Relaxed crystal structures

LaNiSbH2 (P63/mmc), relaxed in r2SCAN:
{"group": "P6_3/mmc", "cell": {"a": 4.384, "c": 8.82}, "sites": [["La", "2a", 0, 0, 0], ["Ni", "2c", "1/3", "2/3", 0.25], ["Sb", "2d", "1/3", "2/3", 0.75], ["H", "4f", "1/3", "2/3", 0.0716]]}

LaNi3H6 (R-3m), relaxed in r2SCAN:
{"group": "R-3m", "cell": {"a": 6.503, "c": 6.77}, "sites": [["La", "3a", 0, 0, 0], ["Ni", "9e", 0.5, 0, 0], ["H", "18h", 0.2175, 0.7825, 1.0196]]}

LaNi5H4 (P3m1), relaxed in r2SCAN:
{"group": "P3m1", "cell": {"a": 5.109, "c": 4.246}, "sites": [["La", "1a", 0, 0, 0], ["Ni", "1b", "1/3", "2/3", 0.0059], ["Ni", "1c", "2/3", "1/3", 0.9787], ["Ni", "3d", 0.5002, 0.4998, 0.5127], ["H", "3d", 0.1458, 0.8542, 0.5009], ["H", "1c", "2/3", "1/3", 0.3484]]}

LaNi2H4 (Cmmm), relaxed in r2SCAN:
{"group": "Cmmm", "cell": {"a": 4.639, "b": 7.068, "c": 4.542}, "sites": [["La", "2a", 0, 0, 0], ["Ni", "4j", 0, 0.3039, 0.5], ["H", "8m", 0.25, 0.25, 0.2657]]}

LaNiH6 (R-3m), relaxed in r2SCAN:
{"group": "R-3m", "cell": {"a": 6.339, "c": 6.178}, "sites": [["Ni", "3a", 0, 0, 0], ["La", "3b", 0, 0, 0.5], ["H", "18h", 0.1104, 0.8896, 0.1545]]}

LaNi2H5 (Cmm2), relaxed in r2SCAN:
{"group": "Cmm2", "cell": {"a": 4.486, "b": 7.801, "c": 4.286}, "sites": [["La", "2a", 0, 0, 0], ["Ni", "4e", 0, 0.319, 0.4851], ["H", "4c", 0.25, 0.25, 0.2463], ["H", "4c", 0.25, 0.25, 0.7297], ["H", "2b", 0, 0.5, 0.3136]]}
